Relaxed surfaces of Be3Ge2O7 (P21)

Miller indices refer to the conventional cell with roughly a = 5.8 Å, b = 4.7 Å, c = 17.3 Å, beta = 93.9°. A slab's termination, or an adsorbate's site, needn't be the most stable one. Unless it was free, the lattice is the bulk crystal's, which may come from another functional.

A (001) slab (12 Be, 8 Ge and 28 O atoms), relaxed in r2SCAN:
48
Lattice="4.6415 0 0 0 5.7076 0 0 0 30.8089" pbc="T T F"
O 2.436 5.241 7.302
O 2.408 2.402 7.35
Ge 2.69 0.964 8.32
Ge 2.642 3.847 8.36
O 4.339 1.264 8.929
O 4.287 4.143 9.004
O 1.882 0.062 9.721
Be 0.21 2.805 9.699
Be 0.216 5.61 9.696
O 1.843 3.004 9.765
Be 2.571 0.025 11.238
O 4.207 0.033 11.214
O 4.179 2.738 11.188
Be 2.555 2.905 11.246
O 1.968 1.461 11.898
O 2.17 4.318 12.048
Ge 0.21 1.405 12.112
O 4.481 1.418 13.811
Ge 1.824 4.288 13.756
O 0.072 4.276 13.992
Be 4.117 2.855 14.632
Be 4.115 5.699 14.634
O 2.486 2.955 14.688
O 2.484 5.616 14.693
O 0.163 0.092 16.116
O 0.165 2.753 16.121
Be 1.794 0.008 16.175
Be 1.796 2.853 16.176
O 2.392 1.432 16.817
O 2.16 4.289 16.998
Ge 4.145 1.42 17.053
Ge 2.531 4.303 18.697
O 4.49 1.39 18.761
O 4.288 4.247 18.911
Be 0.234 2.803 19.563
O 1.858 2.97 19.621
Be 0.25 5.682 19.571
O 1.886 5.674 19.595
O 4.163 2.704 21.044
Be 2.537 0.098 21.113
Be 2.531 2.903 21.11
O 4.203 5.646 21.088
O 1.966 1.564 21.805
O 2.018 4.444 21.879
Ge 0.321 1.861 22.449
Ge 0.37 4.743 22.489
O 0.115 0.466 23.507
O 0.088 3.305 23.459

A (103) slab (36 Be, 24 Ge and 84 O atoms), relaxed in r2SCAN:
144
Lattice="4.6415 0 0 0 25.2782 0 0 0 26.3028" pbc="T T F"
O 2.012 7.316 7.013
O 4.135 8.874 7.261
Be 2.671 8.599 7.464
O 2.266 14.982 7.487
O 0.117 16.474 7.767
O 2.134 4.447 7.924
O 1.952 22.519 7.878
Be 1.584 16.236 7.969
Ge 1.684 6.141 8.173
O 4.088 24.013 8.174
O 1.849 12.133 8.334
Be 2.619 23.778 8.366
O 4.62 6.025 8.569
O 1.969 9.562 8.605
Ge 2.534 13.752 8.597
Ge 0.224 9.342 8.716
Be 0.337 12.192 8.715
O 2.394 19.682 8.764
O 4.278 13.563 8.872
Ge 1.702 21.304 9.008
O 4.184 10.951 9.083
O 2.293 17.134 9.14
O 1.772 1.919 9.155
Be 2.573 10.949 9.249
Ge 4.04 16.884 9.246
Be 3.905 19.734 9.16
O 4.6 21.109 9.281
Ge 2.463 3.54 9.352
O 1.906 24.665 9.542
Be 0.265 2.004 9.558
O 4.2 3.392 9.645
O 0.061 18.508 9.593
Be 1.679 18.538 9.714
Ge 0.159 24.43 9.653
O 2.317 6.526 9.8
O 4.122 0.774 9.989
Be 2.505 0.795 10.109
Ge 4.037 6.712 10.068
O 4.514 8.39 10.164
O 1.83 13.996 10.215
Be 0.209 14.221 10.274
O 4.431 15.803 10.592
O 2.404 21.565 10.625
Be 4.025 21.773 10.684
O 2.192 11.396 10.869
O 1.777 3.843 10.956
O 4.436 23.346 11.004
Be 0.158 4.087 11.059
Be 2.527 13.06 11.333
O 2.062 19.011 11.312
O 4.438 5.663 11.425
O 4.154 13.206 11.391
O 2.135 1.286 11.689
Be 1.716 20.633 11.754
O 0.083 20.753 11.792
O 2.158 8.618 11.944
Be 2.483 2.917 12.118
O 4.115 3.052 12.159
Ge 1.792 10.313 12.177
Be 0.161 16.248 12.169
O 1.798 16.228 12.294
O 0.081 10.429 12.533
Ge 2.45 17.836 12.537
Be 4.061 23.784 12.579
O 4.205 17.718 12.731
O 2.424 23.774 12.698
O 1.928 13.646 12.781
Ge 1.757 0.107 12.914
Be 0.186 6.066 12.997
Ge 0.176 13.56 12.98
O 1.813 6.02 13.124
O 0.002 25.261 13.093
O 4.134 15.159 13.179
O 2.322 21.196 13.21
Ge 2.497 7.619 13.323
Be 2.506 15.112 13.306
Ge 4.078 21.072 13.389
O 4.249 7.533 13.522
O 1.884 3.461 13.572
O 0.103 22.682 13.605
Be 1.74 22.672 13.723
Ge 0.129 3.343 13.766
O 2.402 10.75 13.77
O 4.119 4.95 14.009
Be 2.482 4.93 14.134
Ge 4.113 10.865 14.126
O 1.794 18.127 14.144
Be 0.162 18.261 14.185
O 4.479 12.56 14.358
O 2.404 0.426 14.511
Be 4.037 0.545 14.549
O 4.456 19.893 14.614
O 1.834 7.972 14.912
O 2.117 15.515 14.877
O 4.383 2.168 14.991
Be 0.206 8.118 14.97
Be 2.478 17.091 15.243
O 4.098 17.336 15.347
O 2.116 23.11 15.299
O 4.512 9.783 15.434
Be 1.705 24.684 15.619
O 2.11 5.375 15.711
O 0.083 24.891 15.677
Be 2.53 6.957 16.029
O 4.15 7.182 16.088
O 2.194 12.788 16.139
Ge 1.716 14.466 16.235
Be 0.184 20.383 16.194
O 1.802 20.405 16.314
O 4.638 14.652 16.502
Be 4 2.641 16.589
Ge 2.479 22.027 16.65
O 2.382 2.67 16.709
O 1.88 17.787 16.658
Be 2.586 19.174 16.745
O 4.227 21.791 16.76
O 2.28 0.069 17.022
Ge 0.142 17.639 16.951
Be 1.584 1.444 17.143
Ge 1.719 4.295 17.057
Be 0.252 10.229 17.054
O 4.093 19.26 17.148
O 4.614 4.045 17.163
O 1.863 10.228 17.22
Ge 4.023 25.153 17.294
O 1.957 7.615 17.431
O 0.073 1.497 17.539
Be 2.658 8.986 17.588
Ge 2.545 11.836 17.587
Ge 0.213 7.426 17.706
O 4.29 11.616 17.697
O 2.3 15.154 17.734
Be 0.298 22.678 17.937
O 4.169 9.046 17.968
Ge 4.005 15.038 18.13
O 1.767 22.443 18.129
Be 3.905 4.942 18.334
O 4.455 16.732 18.379
O 4.273 23.938 18.425
O 2.438 4.705 18.536
O 4.587 6.196 18.816
Be 0.35 12.579 18.839
O 1.815 12.304 19.042
O 4.333 13.862 19.29
